Relaxed surfaces of Ca2Ta3N6 (C2/m)

Miller indices refer to the conventional cell with roughly a = 5.4 Å, b = 9.3 Å, c = 5.9 Å, beta = 107.7°. A slab's termination, or an adsorbate's site, needn't be the most stable one. Unless it was free, the lattice is the bulk crystal's, which may come from another functional.

A (001) slab (4 Ca, 12 N and 6 Ta atoms), relaxed in r2SCAN:
22
Lattice="5.3877 0 0 -2.6912 4.6674 0 0 0 26.2872" pbc="T T F"
Ca -1.372 3.898 7.682
N 0.503 0.763 9.227
N 3.198 2.405 9.222
N 0.394 3.923 9.205
Ta 2.324 0.86 10.23
Ta -0.357 2.364 10.3
Ta 2.323 3.959 10.412
N 4.033 0.8 11.447
N 1.393 2.405 11.446
N -1.316 3.87 11.478
Ca 3.169 2.329 13.147
Ca 0.44 3.917 13.14
N 2.267 0.779 14.84
N -0.463 2.377 14.81
N 2.216 3.842 14.841
Ta 1.285 2.287 15.875
Ta -1.422 3.882 15.987
Ta 3.976 0.719 16.057
N 0.409 0.817 17.06
N 3.215 2.324 17.082
N 0.411 3.842 17.066
Ca -0.407 2.348 18.605

A (001) slab with O added as an adsorbate (12 Ca, 36 N, 1 O and 18 Ta atoms), relaxed in r2SCAN with the first 36 atoms held:
67
Lattice="-8.0789 4.6674 0 -0.0053 -9.3348 0 0 0 26.2872" pbc="T T F"
Ca -1.377 -5.436 6.432
Ca -4.069 -0.769 6.432
Ca -6.76 3.898 6.432
N -2.195 -6.93 7.972
N -4.999 -5.412 7.955
N -7.581 -3.905 7.977
N -2.194 -3.905 7.977
N -4.886 -2.263 7.972
N -7.69 -0.744 7.955
N -2.302 -0.744 7.955
N -4.885 0.763 7.977
N -7.577 2.405 7.972
Ta -5.76 -3.808 8.98
Ta -0.372 -3.808 8.98
Ta -3.063 0.86 8.98
Ta -0.362 -6.97 9.05
Ta -3.053 -2.303 9.05
Ta -5.744 2.364 9.05
Ta -3.07 -5.376 9.162
Ta -5.761 -0.708 9.162
Ta -0.373 -0.708 9.162
N -1.36 -8.534 10.197
N -4 -6.93 10.196
N -1.321 -5.465 10.228
N -4.051 -3.867 10.197
N -6.691 -2.263 10.196
N -1.304 -2.263 10.196
N -4.012 -0.798 10.228
N -6.742 0.8 10.197
N -6.704 3.87 10.228
Ca -2.224 -7.005 11.897
Ca -4.953 -5.418 11.89
Ca -4.915 -2.338 11.897
Ca -7.645 -0.75 11.89
Ca -2.257 -0.75 11.89
Ca -7.606 2.329 11.897
N -0.502 -6.952 13.575
N -3.206 -5.508 13.614
N -5.811 -3.924 13.559
N -0.435 -3.893 13.617
N -3.153 -2.313 13.584
N -0.497 -0.87 13.636
N -5.866 -0.849 13.571
N -3.1 0.746 13.609
N -5.866 2.347 13.55
Ta -6.843 -2.44 14.492
Ta -1.436 -2.429 14.639
Ta -4.085 2.231 14.558
Ta -6.835 3.829 14.75
Ta -4.106 -4.023 14.81
Ta -4.135 -0.853 14.774
Ta -6.806 0.689 14.788
Ta -1.4 -5.525 14.935
Ta -1.432 0.683 14.968
N -2.287 -7.056 15.798
N -4.989 -5.511 15.823
N -7.635 -3.892 15.76
N -2.306 -3.909 15.819
N -4.953 -2.38 15.788
N -7.643 -0.861 15.791
N -4.977 0.77 15.794
N -2.312 -0.855 15.85
N -7.53 2.283 15.862
Ca -5.7 2.291 17.303
Ca -6.589 -2.363 17.552
Ca -3.271 -2.371 17.574
O -4.946 -2.34 18.775

A (001) slab (12 Ca, 36 N and 18 Ta atoms), relaxed in r2SCAN with the first 36 atoms held:
66
Lattice="-8.0789 4.6674 0 -0.0053 -9.3348 0 0 0 26.2872" pbc="T T F"
Ca -1.377 -5.436 6.432
Ca -4.069 -0.769 6.432
Ca -6.76 3.898 6.432
N -2.195 -6.93 7.972
N -4.999 -5.412 7.955
N -7.581 -3.905 7.977
N -2.194 -3.905 7.977
N -4.886 -2.263 7.972
N -7.69 -0.744 7.955
N -2.302 -0.744 7.955
N -4.885 0.763 7.977
N -7.577 2.405 7.972
Ta -5.76 -3.808 8.98
Ta -0.372 -3.808 8.98
Ta -3.063 0.86 8.98
Ta -0.362 -6.97 9.05
Ta -3.053 -2.303 9.05
Ta -5.744 2.364 9.05
Ta -3.07 -5.376 9.162
Ta -5.761 -0.708 9.162
Ta -0.373 -0.708 9.162
N -1.36 -8.534 10.197
N -4 -6.93 10.196
N -1.321 -5.465 10.228
N -4.051 -3.867 10.197
N -6.691 -2.263 10.196
N -1.304 -2.263 10.196
N -4.012 -0.798 10.228
N -6.742 0.8 10.197
N -6.704 3.87 10.228
Ca -2.224 -7.005 11.897
Ca -4.953 -5.418 11.89
Ca -4.915 -2.338 11.897
Ca -7.645 -0.75 11.89
Ca -2.257 -0.75 11.89
Ca -7.606 2.329 11.897
N -3.197 -2.29 13.547
N -0.482 -6.99 13.558
N -3.198 -5.532 13.632
N -5.8 -3.935 13.62
N -0.418 -3.924 13.565
N -0.473 -0.859 13.583
N -5.887 -0.84 13.619
N -3.126 0.769 13.605
N -5.86 2.348 13.589
Ta -1.481 -2.441 14.456
Ta -6.79 -2.436 14.59
Ta -4.106 2.231 14.595
Ta -1.438 -5.512 14.768
Ta -6.801 0.651 14.802
Ta -1.413 0.686 14.807
Ta -6.835 3.816 14.776
Ta -4.117 -0.859 14.917
Ta -4.141 -3.999 14.957
N -7.682 -3.895 15.803
N -2.247 -3.876 15.765
N -4.974 -2.389 15.799
N -2.257 -0.888 15.785
N -7.685 -0.849 15.822
N -4.984 0.762 15.829
N -2.161 -7.055 15.85
N -4.997 -5.533 15.867
N -7.601 2.289 15.905
Ca -0.338 -7.037 17.368
Ca -1.402 -2.376 17.43
Ca -5.756 2.276 17.42
